Relaxed structures from a DFT study of these cases:
- the reaction C2H5O* + H2O → EtOH + OH* at a full inhibitor layer of ethanol (bound by EtOH + OH* → C2H5O* + H2O; 5.4 per nm²) on amorphous Al2O3 with 7.2 OH per nm²
- H2O adsorbed on a full inhibitor layer of ethanol (bound by EtOH + OH* → C2H5O* + H2O; 5.4 per nm²) on amorphous Al2O3 with 7.2 OH per nm²

They can include metastable forms and reference structures, such as a clean host or a free molecule. Learned potentials proposed many of the starting structures, and made any amorphous part.

A slab (Al36C12H40O62), relaxed in r2SCAN+rVV10 with the first 52 atoms held:
150
Lattice="10.3634 0 0 -0.0736 10.699 0 0 0 30" pbc="T T F"
H 0.559 4.656 6
H 9.607 0.713 6.199
H 5.632 10.403 6.731
O 0.467 5.129 6.829
O 9.748 10.666 6.761
H 9.216 6.821 7.071
O 5.081 10.394 7.52
H 5.85 3.325 7.611
H 1.074 0.032 7.696
O 8.667 6.339 7.703
O 9.895 2.857 7.856
O 7.309 9.059 7.923
O 7.394 1.112 8.008
O 5.21 2.731 8.013
O 2.407 3.369 8.13
Al 9.449 4.684 8.081
Al 1.776 5.05 8.104
O 2.843 6.349 8.106
Al 8.641 10.293 8.097
O 1.708 0.529 8.281
Al 1.059 2.227 8.485
Al 5.694 1.061 8.626
O 7.882 4.029 8.639
O 9.609 8.793 8.656
Al 8.473 2.212 8.85
Al 5.698 9.097 8.78
Al 8.071 7.672 8.858
O 3.776 9.044 9.201
Al 3.864 3.176 9.336
O 0.419 4.942 9.326
O 9.387 0.712 9.424
Al 3.141 7.388 9.432
O 4.031 1.361 9.509
O 6.329 7.542 9.528
Al 2.936 10.63 9.5
O 5.972 10.427 9.972
Al 6.879 4.149 10.114
O 0.801 2.328 10.245
O 5.134 4.168 10.174
Al 10.305 8.272 10.16
O 1.593 7.613 10.329
O 9.011 7.104 10.36
O 7.605 2.534 10.503
O 2.728 4.054 10.619
Al 0.226 0.58 10.739
O 4.096 6.629 10.674
Al 0.954 4.024 10.781
O 1.936 10.629 10.955
O 7.274 5.504 11.122
Al 5.875 6.843 11.183
O 9.971 9.604 11.252
Al 4.009 4.947 11.604
Al 5.892 10.116 11.637
Al 8.894 5.923 11.7
O 10.088 4.573 11.968
Al 8 1.818 12.099
Al 1.993 7.279 12.078
O 9.714 1.3 12.198
O 6.367 8.449 12.2
O 4.387 10.553 12.462
O 6.871 0.547 12.6
O 2.483 5.648 12.59
O 5.234 5.961 12.616
O 0.292 7.452 12.691
Al 2.559 10.421 12.711
O 4.482 3.579 12.755
Al 10.094 9.164 12.906
O 2.741 8.54 13.049
O 7.572 3.119 13.176
O 2.268 1.499 13.288
O 8.645 5.935 13.513
O 0.895 10.255 13.534
Al 0.356 1.235 13.722
Al 3.483 2.586 13.779
Al 5.98 3.35 13.784
Al 9.75 4.37 13.859
Al 7.069 8.528 13.887
Al 5.328 0.257 14.01
O 8.814 8.619 13.952
O 0.136 2.871 14.346
Al 2.284 5.455 14.326
Al 5.128 6.176 14.312
Al 9.952 7.073 14.443
O 5.023 1.926 14.486
O 0.588 5.54 14.601
O 6.5 7.145 14.785
O 6.539 9.982 14.811
O 3.683 10.141 14.807
O 9.365 0.795 14.937
O 2.936 3.889 14.92
O 6.011 4.729 14.918
O 3.508 6.663 14.867
Al 2.797 8.416 14.918
Al 7.632 5.62 15.057
O 0.964 8.074 15.199
O 8.644 4.176 15.38
H 3.285 10.641 15.55
Al 8.004 0.014 15.723
Al 9.207 2.496 15.689
O 8.84 6.756 15.89
O 7.537 1.703 16.236
H 0.912 8.161 16.161
C 2.727 3.52 16.328
H 1.676 3.252 16.431
H 3.329 2.63 16.508
O 2.842 8.571 16.713
O 2.114 0.559 16.774
H 1.258 1.009 16.924
H 4.978 0.999 16.943
H 6.277 3.125 17
H 4.843 9.053 17.001
H 1.96 10.325 17.039
H 4.191 4.893 17.124
H 2.54 5.538 17.131
O 8.214 9.677 17.068
O 10.168 2.323 17.162
C 9.213 6.565 17.248
C 6.742 2.187 17.322
C 3.14 4.632 17.26
H 9.97 5.776 17.306
H 4.385 7.411 17.444
C 4.036 8.456 17.455
H 9.641 7.498 17.623
C 5.69 1.189 17.748
H 7.562 5.252 17.702
H 6.146 0.241 18.04
H 0.467 4.086 18.014
H 7.236 6.991 17.964
H 10.074 9.509 17.959
H 9.397 0.388 18.114
C 7.985 6.202 18.055
C 9.101 10.013 18.112
H 7.408 2.41 18.164
C 10.294 3.162 18.28
H 3 4.288 18.287
H 5.128 1.578 18.601
H 9.307 3.483 18.647
C 3.821 8.9 18.889
H 3.505 9.945 18.923
H 1.67 2.143 19.05
H 8.231 6.066 19.11
C 0.686 2.466 19.398
H 3.047 8.291 19.363
H 8.322 8.537 19.487
H 4.744 8.801 19.467
C 8.537 9.606 19.46
H 0.146 1.581 19.74
H 7.607 10.141 19.662
H 0.82 3.137 20.25
H 9.246 9.836 20.259

A slab (Al36C12H40O62), relaxed in r2SCAN+rVV10 with the first 52 atoms held:
150
Lattice="10.3634 0 0 -0.0736 10.699 0 0 0 30" pbc="T T F"
H 0.559 4.656 6
H 9.607 0.713 6.199
H 5.632 10.403 6.731
O 0.467 5.129 6.829
O 9.748 10.666 6.761
H 9.216 6.821 7.071
O 5.081 10.394 7.52
H 5.85 3.325 7.611
H 1.074 0.032 7.696
O 8.667 6.339 7.703
O 9.895 2.857 7.856
O 7.309 9.059 7.923
O 7.394 1.112 8.008
O 5.21 2.731 8.013
O 2.407 3.369 8.13
Al 9.449 4.684 8.081
Al 1.776 5.05 8.104
O 2.843 6.349 8.106
Al 8.641 10.293 8.097
O 1.708 0.529 8.281
Al 1.059 2.227 8.485
Al 5.694 1.061 8.626
O 7.882 4.029 8.639
O 9.609 8.793 8.656
Al 8.473 2.212 8.85
Al 5.698 9.097 8.78
Al 8.071 7.672 8.858
O 3.776 9.044 9.201
Al 3.864 3.176 9.336
O 0.419 4.942 9.326
O 9.387 0.712 9.424
Al 3.141 7.388 9.432
O 4.031 1.361 9.509
O 6.329 7.542 9.528
Al 2.936 10.63 9.5
O 5.972 10.427 9.972
Al 6.879 4.149 10.114
O 0.801 2.328 10.245
O 5.134 4.168 10.174
Al 10.305 8.272 10.16
O 1.593 7.613 10.329
O 9.011 7.104 10.36
O 7.605 2.534 10.503
O 2.728 4.054 10.619
Al 0.226 0.58 10.739
O 4.096 6.629 10.674
Al 0.954 4.024 10.781
O 1.936 10.629 10.955
O 7.274 5.504 11.122
Al 5.875 6.843 11.183
O 9.971 9.604 11.252
Al 4.009 4.947 11.604
Al 5.89 10.115 11.637
Al 8.895 5.924 11.7
O 10.087 4.572 11.967
Al 8.001 1.817 12.099
Al 1.994 7.28 12.08
O 9.715 1.297 12.2
O 6.366 8.449 12.2
O 4.385 10.55 12.463
O 6.868 0.548 12.6
O 2.485 5.65 12.591
O 5.233 5.963 12.617
O 4.487 3.577 12.749
O 0.29 7.448 12.687
Al 2.557 10.417 12.71
Al 10.093 9.161 12.906
O 2.74 8.539 13.057
O 7.575 3.118 13.178
O 2.267 1.495 13.283
O 8.642 5.934 13.512
O 0.894 10.251 13.535
Al 0.357 1.23 13.727
Al 3.484 2.583 13.767
Al 5.981 3.35 13.784
Al 9.746 4.367 13.855
Al 7.068 8.527 13.886
Al 5.33 0.257 14.008
O 8.813 8.616 13.951
O 0.131 2.867 14.346
Al 2.282 5.457 14.327
Al 5.124 6.178 14.314
Al 9.949 7.068 14.44
O 5.022 1.926 14.481
O 0.585 5.535 14.597
O 6.497 7.146 14.787
O 6.54 9.981 14.81
O 3.691 10.138 14.815
O 9.359 0.792 14.935
O 2.929 3.883 14.905
O 6.008 4.73 14.917
O 3.507 6.665 14.876
Al 2.79 8.419 14.932
Al 7.629 5.621 15.056
O 0.958 8.061 15.195
O 8.641 4.178 15.379
H 3.292 10.646 15.549
Al 7.998 0.017 15.725
Al 9.198 2.497 15.68
O 8.837 6.756 15.889
O 7.532 1.711 16.229
H 0.895 8.177 16.154
C 2.701 3.492 16.302
H 1.643 3.256 16.396
H 3.273 2.579 16.468
O 1.969 0.574 16.673
O 2.787 8.593 16.722
H 1.154 1.077 16.888
H 4.968 1.105 16.926
H 4.845 8.833 16.934
H 1.761 10.346 16.929
H 6.35 3.169 17.046
H 4.204 4.809 17.105
H 2.572 5.499 17.135
O 8.197 9.687 17.077
O 10.145 2.325 17.164
C 3.148 4.575 17.249
C 9.204 6.58 17.249
C 6.774 2.202 17.337
H 9.967 5.798 17.319
C 3.917 8.855 17.527
H 9.622 7.52 17.619
C 5.683 1.239 17.738
H 7.561 5.258 17.706
H 7.219 6.997 17.95
H 3.84 9.869 17.942
H 6.101 0.264 17.994
H 0.481 4.088 17.986
H 10.029 9.528 18.023
C 7.974 6.214 18.052
C 9.052 10.029 18.145
H 9.344 0.405 18.15
H 7.457 2.368 18.178
C 10.289 3.181 18.268
H 3.007 4.225 18.274
H 4.206 6.856 18.296
H 5.138 1.62 18.605
H 9.309 3.528 18.628
C 4.032 7.865 18.671
H 1.639 2.13 19.051
H 8.214 6.091 19.11
H 3.113 7.856 19.262
H 4.864 8.135 19.327
C 0.665 2.485 19.397
H 8.239 8.555 19.503
C 8.45 9.625 19.478
H 7.512 10.156 19.652
H 0.103 1.621 19.756
H 0.821 3.168 20.236
H 9.135 9.86 20.297

A slab (Al36C12H38O61), relaxed in r2SCAN+rVV10 with the first 52 atoms held:
147
Lattice="10.3634 0 0 -0.0736 10.699 0 0 0 30" pbc="T T F"
H 0.559 4.656 6
H 9.607 0.713 6.199
H 5.632 10.403 6.731
O 0.467 5.129 6.829
O 9.748 10.666 6.761
H 9.216 6.821 7.071
O 5.081 10.394 7.52
H 5.85 3.325 7.611
H 1.074 0.032 7.696
O 8.667 6.339 7.703
O 9.895 2.857 7.856
O 7.309 9.059 7.923
O 7.394 1.112 8.008
O 5.21 2.731 8.013
O 2.407 3.369 8.13
Al 9.449 4.684 8.081
Al 1.776 5.05 8.104
O 2.843 6.349 8.106
Al 8.641 10.293 8.097
O 1.708 0.529 8.281
Al 1.059 2.227 8.485
Al 5.694 1.061 8.626
O 7.882 4.029 8.639
O 9.609 8.793 8.656
Al 8.473 2.212 8.85
Al 5.698 9.097 8.78
Al 8.071 7.672 8.858
O 3.776 9.044 9.201
Al 3.864 3.176 9.336
O 0.419 4.942 9.326
O 9.387 0.712 9.424
Al 3.141 7.388 9.432
O 4.031 1.361 9.509
O 6.329 7.542 9.528
Al 2.936 10.63 9.5
O 5.972 10.427 9.972
Al 6.879 4.149 10.114
O 0.801 2.328 10.245
O 5.134 4.168 10.174
Al 10.305 8.272 10.16
O 1.593 7.613 10.329
O 9.011 7.104 10.36
O 7.605 2.534 10.503
O 2.728 4.054 10.619
Al 0.226 0.58 10.739
O 4.096 6.629 10.674
Al 0.954 4.024 10.781
O 1.936 10.629 10.955
O 7.274 5.504 11.122
Al 5.875 6.843 11.183
O 9.971 9.604 11.252
Al 4.009 4.947 11.604
Al 5.877 10.113 11.638
Al 8.894 5.923 11.701
O 10.088 4.573 11.965
Al 7.999 1.817 12.096
Al 2.003 7.277 12.083
O 9.714 1.301 12.202
O 6.369 8.455 12.209
O 4.382 10.561 12.486
O 6.863 0.546 12.596
O 2.488 5.641 12.591
O 5.237 5.962 12.612
O 0.307 7.452 12.691
Al 2.55 10.424 12.695
O 4.482 3.578 12.755
Al 10.109 9.159 12.907
O 2.75 8.548 13.055
O 7.569 3.124 13.154
O 2.285 1.482 13.308
O 8.651 5.951 13.507
O 0.895 10.266 13.533
Al 0.35 1.247 13.732
Al 3.508 2.565 13.783
Al 5.988 3.365 13.773
Al 9.748 4.375 13.856
Al 7.092 8.54 13.897
Al 5.392 0.26 14.008
O 8.838 8.618 13.964
Al 2.287 5.415 14.328
Al 5.136 6.181 14.308
O 0.151 2.885 14.354
O 5.059 1.928 14.486
Al 9.974 7.077 14.456
O 0.595 5.542 14.595
O 6.506 7.156 14.783
O 6.615 10.006 14.823
O 2.924 3.843 14.926
O 6.014 4.739 14.909
O 3.51 6.625 14.863
Al 2.838 8.377 14.921
O 3.845 10.054 14.861
O 9.396 0.825 14.971
Al 7.637 5.635 15.047
O 0.996 8.088 15.198
O 8.616 4.176 15.341
Al 9.229 2.534 15.729
Al 8.066 0.013 15.77
H 3.726 10.242 15.805
O 8.861 6.741 15.897
H 0.865 8.357 16.117
O 7.591 1.684 16.327
C 2.74 3.438 16.331
H 3.259 2.48 16.44
H 1.674 3.282 16.506
O 2.965 8.57 16.697
H 6.103 3.014 16.803
H 5.078 0.761 16.922
H 4.383 4.66 17.015
H 5.002 8.842 17.045
O 8.315 9.625 17.058
O 10.171 2.62 17.195
H 2.789 5.411 17.224
C 9.239 6.489 17.247
C 6.649 2.192 17.274
C 3.337 4.465 17.26
H 9.857 5.583 17.286
H 4.375 7.244 17.425
C 4.121 8.316 17.457
H 9.827 7.338 17.606
H 0.301 0.299 17.667
C 5.69 1.124 17.749
H 7.404 5.469 17.753
H 7.371 7.237 17.981
H 0.551 9.276 17.953
H 7.198 2.6 18.127
C 7.986 6.341 18.081
H 6.219 0.273 18.182
H 3.282 4.091 18.283
C 8.857 9.884 18.328
C -0.009 10.145 18.307
H 5.019 1.534 18.508
C 9.783 2.9 18.505
H 9.028 3.704 18.537
H 8.429 0.048 18.796
C 3.907 8.739 18.897
H 3.669 9.804 18.95
H 9.318 2.017 18.973
H 1.03 4.259 18.969
H 8.643 9.022 18.976
H 8.228 6.182 19.134
H 1.386 2.556 19.311
C 0.609 3.325 19.346
H 3.071 8.187 19.333
H 0.351 10.366 19.317
H 4.801 8.552 19.498
H 0.318 3.475 20.389

A slab (Al36C10H34O61), relaxed in r2SCAN+rVV10 with the first 52 atoms held:
141
Lattice="10.3634 0 0 -0.0736 10.699 0 0 0 30" pbc="T T F"
H 0.559 4.656 6
H 9.607 0.713 6.199
H 5.632 10.403 6.731
O 0.467 5.129 6.829
O 9.748 10.666 6.761
H 9.216 6.821 7.071
O 5.081 10.394 7.52
H 5.85 3.325 7.611
H 1.074 0.032 7.696
O 8.667 6.339 7.703
O 9.895 2.857 7.856
O 7.309 9.059 7.923
O 7.394 1.112 8.008
O 5.21 2.731 8.013
O 2.407 3.369 8.13
Al 9.449 4.684 8.081
Al 1.776 5.05 8.104
O 2.843 6.349 8.106
Al 8.641 10.293 8.097
O 1.708 0.529 8.281
Al 1.059 2.227 8.485
Al 5.694 1.061 8.626
O 7.882 4.029 8.639
O 9.609 8.793 8.656
Al 8.473 2.212 8.85
Al 5.698 9.097 8.78
Al 8.071 7.672 8.858
O 3.776 9.044 9.201
Al 3.864 3.176 9.336
O 0.419 4.942 9.326
O 9.387 0.712 9.424
Al 3.141 7.388 9.432
O 4.031 1.361 9.509
O 6.329 7.542 9.528
Al 2.936 10.63 9.5
O 5.972 10.427 9.972
Al 6.879 4.149 10.114
O 0.801 2.328 10.245
O 5.134 4.168 10.174
Al 10.305 8.272 10.16
O 1.593 7.613 10.329
O 9.011 7.104 10.36
O 7.605 2.534 10.503
O 2.728 4.054 10.619
Al 0.226 0.58 10.739
O 4.096 6.629 10.674
Al 0.954 4.024 10.781
O 1.936 10.629 10.955
O 7.274 5.504 11.122
Al 5.875 6.843 11.183
O 9.971 9.604 11.252
Al 4.009 4.947 11.604
Al 5.874 10.114 11.638
Al 8.897 5.926 11.701
O 10.086 4.57 11.964
Al 8 1.816 12.095
Al 2.001 7.275 12.085
O 9.717 1.302 12.202
O 6.37 8.456 12.21
O 4.379 10.564 12.489
O 6.865 0.545 12.593
O 2.488 5.639 12.59
O 5.23 5.966 12.617
O 0.296 7.437 12.672
Al 2.549 10.419 12.687
O 4.484 3.575 12.753
Al 10.115 9.147 12.904
O 2.743 8.548 13.062
O 7.573 3.125 13.154
O 2.289 1.474 13.311
O 8.648 5.946 13.507
O 0.895 10.261 13.535
Al 0.359 1.25 13.728
Al 3.517 2.554 13.781
Al 5.991 3.363 13.772
Al 9.744 4.372 13.852
Al 7.094 8.537 13.898
Al 5.399 0.249 14.015
O 8.843 8.611 13.964
Al 2.285 5.402 14.323
Al 5.126 6.187 14.315
O 0.16 2.89 14.351
O 5.068 1.923 14.483
Al 9.963 7.069 14.454
O 0.596 5.546 14.594
O 6.504 7.153 14.782
O 6.642 10.01 14.822
O 2.927 3.834 14.923
O 6.008 4.738 14.909
O 3.49 6.621 14.877
Al 2.843 8.388 14.939
O 3.915 10.014 14.883
O 9.415 0.828 14.971
Al 7.631 5.628 15.048
O 0.97 8.088 15.199
O 8.616 4.171 15.342
Al 9.242 2.534 15.731
Al 8.088 0.009 15.765
O 8.853 6.732 15.898
H 0.69 8.694 15.898
H 3.943 10.076 15.855
O 7.612 1.671 16.34
C 2.748 3.421 16.326
H 3.23 2.443 16.42
H 1.68 3.301 16.513
O 3.06 8.694 16.683
H 5.053 0.802 16.884
H 6.149 3.011 16.854
H 4.44 4.585 16.994
O 8.401 9.614 17.032
O 10.187 2.624 17.196
H 2.873 5.376 17.242
C 9.258 6.483 17.24
C 6.673 2.16 17.299
C 3.395 4.416 17.257
H 9.875 5.576 17.268
H 2.807 8.038 17.33
H 9.855 7.333 17.58
H 0.363 0.309 17.668
C 5.687 1.094 17.722
H 7.434 5.465 17.786
H 7.406 7.232 18.016
H 0.595 9.281 17.951
H 6.197 0.204 18.098
C 8.023 6.336 18.102
H 7.223 2.523 18.172
H 3.348 4.03 18.276
C 8.909 9.901 18.309
C 0.043 10.157 18.306
H 5.038 1.475 18.512
C 9.806 2.917 18.505
H 9.036 3.706 18.532
H 8.474 0.076 18.747
H 1.039 4.306 18.927
H 9.363 2.032 18.99
H 8.681 9.053 18.971
H 8.289 6.178 19.149
H 1.418 2.617 19.307
C 0.631 3.376 19.329
H 0.399 10.375 19.318
H 0.344 3.547 20.369

A slab (Al36C10H34O61), relaxed in r2SCAN+rVV10 with the first 52 atoms held:
141
Lattice="10.3634 0 0 -0.0736 10.699 0 0 0 30" pbc="T T F"
H 0.559 4.656 6
H 9.607 0.713 6.198
H 5.632 10.403 6.731
O 0.467 5.129 6.828
O 9.748 10.666 6.761
H 9.216 6.821 7.071
O 5.081 10.394 7.52
H 5.85 3.325 7.611
H 1.074 0.032 7.696
O 8.667 6.339 7.703
O 9.895 2.857 7.856
O 7.309 9.059 7.923
O 7.394 1.112 8.008
O 5.21 2.731 8.013
O 2.407 3.369 8.13
Al 9.449 4.684 8.081
Al 1.776 5.05 8.104
O 2.843 6.349 8.106
Al 8.641 10.293 8.097
O 1.708 0.529 8.281
Al 1.059 2.227 8.485
Al 5.694 1.061 8.626
O 7.882 4.029 8.639
O 9.609 8.793 8.656
Al 8.473 2.212 8.85
Al 5.698 9.097 8.78
Al 8.071 7.672 8.858
O 3.776 9.044 9.201
Al 3.864 3.176 9.336
O 0.419 4.942 9.326
O 9.387 0.712 9.424
Al 3.141 7.388 9.432
O 4.031 1.361 9.509
O 6.329 7.542 9.528
Al 2.936 10.63 9.5
O 5.972 10.427 9.972
Al 6.879 4.149 10.114
O 0.801 2.328 10.245
O 5.134 4.168 10.174
Al 10.305 8.272 10.16
O 1.593 7.613 10.329
O 9.011 7.104 10.36
O 7.605 2.534 10.503
O 2.728 4.054 10.619
Al 0.226 0.58 10.739
O 4.096 6.629 10.674
Al 0.954 4.024 10.781
O 1.936 10.629 10.955
O 7.274 5.504 11.122
Al 5.875 6.843 11.183
O 9.971 9.604 11.252
Al 4.009 4.947 11.604
Al 5.874 10.114 11.639
Al 8.897 5.926 11.701
O 10.086 4.57 11.964
Al 8 1.815 12.095
Al 2.001 7.276 12.085
O 9.717 1.303 12.201
O 6.369 8.456 12.21
O 4.379 10.564 12.49
O 6.864 0.545 12.593
O 2.488 5.639 12.589
O 5.23 5.967 12.617
O 0.296 7.437 12.673
Al 2.548 10.419 12.686
O 4.484 3.576 12.753
Al 10.115 9.147 12.904
O 2.742 8.549 13.062
O 7.572 3.124 13.154
O 2.289 1.473 13.311
O 8.648 5.945 13.507
O 0.895 10.261 13.535
Al 0.359 1.25 13.728
Al 3.517 2.554 13.78
Al 5.99 3.362 13.773
Al 9.744 4.371 13.852
Al 7.094 8.537 13.898
Al 5.399 0.248 14.017
O 8.843 8.611 13.964
Al 2.285 5.403 14.323
Al 5.126 6.186 14.316
O 0.159 2.889 14.351
O 5.067 1.922 14.483
Al 9.963 7.068 14.454
O 0.595 5.545 14.593
O 6.504 7.153 14.783
O 6.643 10.009 14.822
O 2.926 3.834 14.921
O 6.008 4.738 14.909
O 3.49 6.621 14.877
Al 2.843 8.387 14.94
O 3.918 10.009 14.887
O 9.414 0.828 14.97
Al 7.631 5.628 15.048
O 0.971 8.087 15.198
O 8.615 4.169 15.341
Al 9.24 2.533 15.732
Al 8.089 0.007 15.765
O 8.854 6.731 15.898
H 0.697 8.677 15.912
H 3.951 10.069 15.859
O 7.611 1.668 16.34
C 2.741 3.42 16.323
H 3.212 2.436 16.415
H 1.672 3.31 16.51
O 3.055 8.691 16.685
H 5.028 0.842 16.868
H 6.17 3.021 16.881
H 4.444 4.565 16.993
O 8.401 9.611 17.03
O 10.185 2.623 17.195
H 2.886 5.371 17.245
C 9.26 6.479 17.239
C 6.679 2.152 17.309
C 3.398 4.405 17.257
H 9.877 5.572 17.264
H 2.815 8.028 17.33
H 9.858 7.328 17.58
H 0.351 0.316 17.684
C 5.675 1.094 17.708
H 7.437 5.46 17.788
H 7.409 7.228 18.016
H 0.594 9.289 17.957
H 6.168 0.183 18.054
C 8.027 6.332 18.102
H 7.234 2.487 18.19
H 3.348 4.016 18.275
C 8.903 9.891 18.312
C 0.035 10.158 18.316
H 5.04 1.464 18.516
C 9.807 2.91 18.507
H 9.042 3.703 18.541
H 8.459 0.059 18.754
H 1.049 4.287 18.938
H 9.359 2.024 18.987
H 8.678 9.037 18.966
H 8.294 6.175 19.149
H 1.419 2.592 19.3
C 0.637 3.355 19.332
H 0.385 10.371 19.331
H 0.354 3.517 20.375
